Relaxed structures: I4/mmm Ca4Bi2O(001) on P3221 SiO2(10-11)

3 cells of Ca4Bi2O(001) on 2 of SiO2(10-11), with [010] along [1-210]; the film is strained by +3.2% and −3.4% in the plane and +0.4% along its normal. The learned potential PET-MAD placed the film on the substrate, for up to three pairs of terminations. DFT then relaxed up to 6 Å on each side of the interface, with the rest of the substrate held and the rest of the film rigid, and the same atoms of each slab alone.

The interface (18 Bi, 36 Ca, 81 O and 36 Si atoms), relaxed in r2SCAN+rVV10:
171
Lattice="4.874 0 0 0 13.6808 0 0 0 56" pbc="T T F"
O 3.217 0.142 6.838
O 0.78 6.982 6.838
O 3.18 5.485 6.985
O 0.743 12.325 6.985
Si 2.142 6.693 7.449
Si 4.579 13.533 7.449
O 1.702 3.316 7.57
O 4.139 10.157 7.57
Si 2.88 4.304 8.028
Si 0.443 11.144 8.028
O 0.51 1.047 8.183
O 2.947 7.887 8.183
Si 0.67 2.579 8.576
O 4.133 3.442 8.592
Si 3.107 9.419 8.576
O 1.696 10.282 8.592
O 1.983 5.482 9.027
O 4.42 12.323 9.027
O 1.455 2.608 10.025
O 3.892 9.449 10.025
O 3.413 0.697 10.396
Si 1.172 5.924 10.417
O 0.976 7.538 10.396
Si 3.609 12.764 10.417
O 4.59 5.261 10.618
O 2.153 12.101 10.618
Si 2.519 1.904 11.035
Si 0.082 8.745 11.035
O 3.544 3.045 11.614
O 2.13 5.372 11.593
O 1.107 9.886 11.614
O 4.567 12.213 11.593
Si 3.569 4.657 11.741
Si 1.132 11.497 11.741
O 1.675 1.264 12.251
O 4.112 8.105 12.251
O 4.112 5.041 13.209
O 1.675 11.881 13.209
Si 1.132 1.648 13.719
Si 3.569 8.488 13.719
O 1.107 3.26 13.846
O 3.544 10.1 13.846
O 4.529 1.033 13.914
O 2.092 7.874 13.914
Si 0.173 4.455 14.391
Si 2.61 11.295 14.391
O 2.092 1.036 14.867
O 1.107 5.65 14.936
O 4.529 7.876 14.867
O 3.544 12.49 14.936
Si 3.569 0.421 15.062
Si 1.132 7.262 15.062
O 4.112 3.869 15.572
O 1.675 10.709 15.572
O 4.112 0.805 16.531
O 1.675 7.645 16.531
Si 3.569 4.253 17.041
Si 1.132 11.093 17.041
O 2.092 3.638 17.235
O 3.544 5.864 17.167
O 4.529 10.478 17.235
O 1.107 12.705 17.167
Si 0.173 0.219 17.712
Si 2.61 7.059 17.712
O 4.529 3.641 18.189
O 2.092 10.481 18.189
O 1.107 1.414 18.257
O 3.544 8.255 18.257
Si 1.132 3.026 18.384
Si 3.569 9.866 18.384
O 1.675 6.474 18.894
O 4.112 13.314 18.894
O 1.675 3.41 19.852
O 4.112 10.25 19.852
Si 3.463 13.611 20.338
Si 1.181 6.826 20.385
O 3.38 1.531 20.544
O 4.577 6.202 20.465
O 2.006 12.916 20.465
O 1.056 8.424 20.618
Si 2.617 2.849 21.045
Si 0.037 9.587 21.089
O 3.682 3.978 21.467
O 2.18 6.184 21.5
O 4.436 13.017 21.477
Si 3.682 5.583 21.645
O 0.95 10.776 21.692
Si 1.033 12.396 21.663
O 3.804 8.962 22.117
O 1.779 2.523 22.389
O 4.394 5.938 23.041
O 1.626 12.896 23.066
Si 3.132 9.4 23.527
O 3.367 10.982 23.621
O 1.579 8.995 23.832
Si 1.443 2.662 23.948
O 0.209 1.668 24.18
Si 2.46 12.189 24.263
O 1.05 4.181 24.38
Si 0.045 5.481 24.51
O 3.932 8.56 24.698
O 3.544 13.31 24.765
O 2.689 2.187 24.946
O 0.941 6.792 25.065
Si 0.656 8.435 25.07
Si 3.974 1.1 25.2
O 3.641 5.23 25.427
O 1.655 11.679 25.506
Ca 2.957 6.977 26.694
Ca 2.982 3.576 26.83
Ca 2.775 11.985 27.31
Bi 0.157 0.841 27.643
Bi 0.537 9.434 27.608
Bi 0.589 5.164 28.075
O 2.797 11.967 29.828
Ca 2.864 9.594 30.009
Ca 0.393 11.977 30.016
Ca 2.841 0.669 30.052
Ca 0.429 2.922 30.207
Ca 2.909 5.15 30.219
Ca 0.456 7.364 30.212
O 2.852 2.848 30.486
O 2.898 7.433 30.498
Bi 0.425 0.579 32.428
Bi 0.425 5.139 32.428
Bi 0.425 9.7 32.428
Ca 2.862 2.859 32.8
Ca 2.862 7.419 32.8
Ca 2.862 11.98 32.8
Ca 0.425 0.579 35.662
Ca 0.425 5.139 35.662
Ca 0.425 9.7 35.662
Bi 2.862 2.859 36.034
Bi 2.862 7.42 36.034
Bi 2.862 11.98 36.034
O 0.426 0.579 38.364
Ca 2.863 0.579 38.364
Ca 0.425 2.859 38.363
O 0.426 5.139 38.364
Ca 2.863 5.139 38.364
Ca 0.425 7.419 38.363
O 0.426 9.7 38.364
Ca 2.863 9.7 38.364
Ca 0.425 11.979 38.363
Bi 2.862 2.859 40.693
Bi 2.862 7.419 40.693
Bi 2.862 11.98 40.693
Ca 0.425 0.579 41.065
Ca 0.425 5.139 41.065
Ca 0.425 9.7 41.065
Ca 2.862 2.859 43.927
Ca 2.862 7.42 43.927
Ca 2.862 11.98 43.927
Bi 0.425 0.579 44.3
Bi 0.425 5.139 44.3
Bi 0.425 9.7 44.3
Ca 2.864 0.578 46.614
Ca 0.426 2.858 46.64
Ca 2.864 5.138 46.614
Ca 0.426 7.419 46.64
Ca 2.864 9.698 46.614
Ca 0.426 11.979 46.64
O 2.861 2.857 46.696
O 2.861 7.418 46.696
O 2.861 11.978 46.696
Bi 0.419 0.579 49.02
Bi 0.419 5.139 49.02
Bi 0.419 9.699 49.02
Ca 2.859 2.858 49.162
Ca 2.859 7.419 49.162
Ca 2.859 11.979 49.162

The strained slab of I4/mmm Ca4Bi2O(001) alone (18 Bi, 36 Ca and 9 O atoms), relaxed in r2SCAN+rVV10:
63
Lattice="4.874 0 0 0 13.6808 0 0 0 35.84" pbc="T T F"
Ca 2.869 2.882 7.107
Ca 2.869 7.442 7.107
Ca 2.869 12.002 7.106
Bi 0.432 0.601 7.284
Bi 0.432 5.162 7.285
Bi 0.432 9.722 7.284
Ca 0.433 2.882 9.636
O 2.869 2.881 9.587
Ca 0.432 7.442 9.636
O 2.87 7.442 9.587
Ca 0.432 12.002 9.636
O 2.87 12.002 9.589
Ca 2.87 0.601 9.659
Ca 2.87 5.162 9.659
Ca 2.87 9.722 9.659
Bi 0.433 0.602 11.992
Bi 0.433 5.162 11.992
Bi 0.433 9.722 11.992
Ca 2.87 2.882 12.364
Ca 2.87 7.442 12.364
Ca 2.87 12.002 12.364
Ca 0.433 0.602 15.226
Ca 0.433 5.162 15.226
Ca 0.433 9.722 15.226
Bi 2.87 2.882 15.598
Bi 2.87 7.442 15.598
Bi 2.87 12.003 15.598
O 0.434 0.602 17.928
Ca 2.871 0.602 17.928
Ca 0.433 2.882 17.927
O 0.434 5.162 17.928
Ca 2.871 5.162 17.928
Ca 0.433 7.442 17.927
O 0.434 9.722 17.928
Ca 2.871 9.722 17.928
Ca 0.433 12.002 17.927
Bi 2.87 2.882 20.257
Bi 2.87 7.442 20.257
Bi 2.87 12.002 20.257
Ca 0.433 0.602 20.629
Ca 0.433 5.162 20.629
Ca 0.433 9.722 20.629
Ca 2.87 2.882 23.491
Ca 2.87 7.442 23.491
Ca 2.87 12.002 23.491
Bi 0.433 0.602 23.864
Bi 0.433 5.162 23.864
Bi 0.433 9.723 23.864
Ca 2.871 0.6 26.178
Ca 0.434 2.881 26.204
Ca 2.871 5.16 26.178
Ca 0.434 7.441 26.204
Ca 2.871 9.721 26.178
Ca 0.434 12.002 26.204
O 2.868 2.88 26.26
O 2.868 7.44 26.26
O 2.868 12 26.26
Bi 0.427 0.602 28.584
Bi 0.427 5.162 28.584
Bi 0.427 9.722 28.584
Ca 2.867 2.881 28.726
Ca 2.867 7.441 28.726
Ca 2.867 12.002 28.726

The interface (18 Bi, 36 Ca, 81 O and 36 Si atoms), relaxed in r2SCAN+rVV10:
171
Lattice="4.874 0 0 0 13.6808 0 0 0 57.6" pbc="T T F"
O 4.256 2.595 6.954
O 1.819 9.435 6.954
Si 3.633 3.105 8.248
Si 1.196 9.945 8.248
O 3.651 4.836 8.447
O 1.214 11.677 8.447
O 2.072 2.795 8.635
O 4.509 9.635 8.635
Si 3.029 5.871 9.41
Si 0.592 12.712 9.41
O 1.151 0.482 9.506
O 3.588 7.322 9.506
O 4.458 2.668 9.643
O 2.021 9.509 9.643
Si 1.095 2.146 9.697
Si 3.532 8.986 9.697
O 1.733 5.514 10.252
O 4.17 12.354 10.252
O 1.631 2.411 11.204
O 4.068 9.251 11.204
Si 1.123 5.906 11.726
Si 3.56 12.747 11.726
O 3.544 0.659 11.829
O 4.487 5.304 11.821
O 1.107 7.499 11.829
O 2.05 12.145 11.821
Si 2.595 1.862 12.355
Si 0.158 8.702 12.355
O 2.075 5.252 12.842
O 4.512 12.092 12.842
O 3.544 3.045 12.9
O 1.107 9.886 12.9
Si 3.569 4.657 13.027
Si 1.132 11.497 13.027
O 1.675 1.264 13.537
O 4.112 8.105 13.537
O 4.112 5.041 14.496
O 1.675 11.881 14.496
Si 1.132 1.648 15.005
Si 3.569 8.488 15.005
O 1.107 3.26 15.132
O 3.544 10.1 15.132
O 4.529 1.033 15.2
O 2.092 7.874 15.2
Si 0.173 4.455 15.677
Si 2.61 11.295 15.677
O 2.092 1.036 16.154
O 1.107 5.65 16.222
O 4.529 7.876 16.154
O 3.544 12.49 16.222
Si 3.569 0.421 16.349
Si 1.132 7.262 16.349
O 4.112 3.869 16.859
O 1.675 10.709 16.859
O 4.112 0.805 17.817
O 1.675 7.645 17.817
Si 3.569 4.253 18.327
Si 1.132 11.093 18.327
O 2.092 3.638 18.522
O 3.544 5.864 18.454
O 4.529 10.478 18.522
O 1.107 12.705 18.454
Si 0.173 0.219 18.999
Si 2.61 7.059 18.999
O 1.107 1.414 19.544
O 4.529 3.641 19.475
O 3.544 8.255 19.544
O 2.092 10.481 19.475
Si 1.132 3.026 19.67
Si 3.569 9.866 19.67
O 1.675 6.474 20.18
O 4.112 13.314 20.18
O 1.675 3.41 21.139
O 4.112 10.25 21.139
Si 3.494 13.633 21.637
Si 1.278 6.855 21.712
O 1.175 8.466 21.733
O 2.019 12.992 21.746
O 3.428 1.562 21.84
O 4.748 6.181 22.102
Si 2.594 2.835 22.343
Si 0.18 9.615 22.282
O 3.61 3.979 22.842
O 2.299 6.294 22.837
O 4.468 13.019 22.755
O 1.058 10.81 22.895
Si 1.081 12.431 22.957
Si 3.696 5.561 23.145
O 4.024 8.921 23.305
O 1.645 2.442 23.599
O 1.659 12.906 24.364
O 4.064 5.723 24.734
O 1.851 8.666 24.728
Si 3.335 9.348 24.697
O 3.359 10.94 24.879
Si 1.121 2.611 25.094
O 4.483 2.084 25.212
O 1.125 4.156 25.618
Si 2.477 12.178 25.627
O 4.258 8.623 25.825
O 3.66 13.363 25.853
Si 0.097 5.353 26.041
Si 0.947 8.284 26.015
O 2.061 1.82 26.193
Si 3.626 1.212 26.282
O 1.032 6.657 26.369
O 1.559 8.938 27.317
O 4.091 1.53 27.806
Ca 1.477 10.989 28.071
Ca 1.411 2.126 28.473
Bi 4.017 4.875 28.681
Ca 1.617 7.276 28.759
Bi 3.964 12.924 29.1
Bi 3.962 9.518 29.55
O 1.538 2.265 30.901
Ca 3.963 2.176 31.216
Ca 1.534 4.627 31.244
O 1.577 6.899 31.422
Ca 1.539 13.581 31.409
Ca 3.998 6.999 31.535
Ca 1.545 9.277 31.655
Ca 3.981 11.462 31.944
O 1.544 11.482 32.112
Bi 3.986 0.068 33.947
Bi 3.986 4.628 33.947
Bi 3.986 9.189 33.947
Ca 1.549 2.348 34.319
Ca 1.549 6.908 34.319
Ca 1.549 11.469 34.319
Ca 3.986 0.068 37.181
Ca 3.986 4.629 37.181
Ca 3.986 9.189 37.181
Bi 1.549 2.349 37.553
Bi 1.549 6.909 37.553
Bi 1.549 11.469 37.553
Ca 1.549 0.068 39.883
O 3.986 0.068 39.883
Ca 3.986 2.348 39.882
Ca 1.549 4.628 39.883
O 3.986 4.628 39.883
Ca 3.986 6.908 39.882
Ca 1.549 9.189 39.883
O 3.986 9.189 39.883
Ca 3.986 11.469 39.882
Bi 1.549 2.348 42.212
Bi 1.549 6.909 42.212
Bi 1.549 11.469 42.212
Ca 3.986 0.068 42.584
Ca 3.986 4.628 42.584
Ca 3.986 9.189 42.584
Ca 1.549 2.348 45.446
Ca 1.549 6.909 45.446
Ca 1.549 11.469 45.446
Bi 3.986 0.068 45.819
Bi 3.986 4.629 45.819
Bi 3.986 9.189 45.819
Ca 1.55 0.067 48.133
Ca 1.55 4.627 48.133
Ca 1.55 9.187 48.133
O 1.547 2.346 48.215
Ca 3.986 2.348 48.159
O 1.547 6.907 48.215
Ca 3.986 6.908 48.159
O 1.547 11.467 48.215
Ca 3.986 11.468 48.159
Bi 3.98 0.068 50.539
Bi 3.98 4.628 50.539
Bi 3.98 9.189 50.539
Ca 1.546 2.348 50.681
Ca 1.546 6.908 50.681
Ca 1.546 11.468 50.681
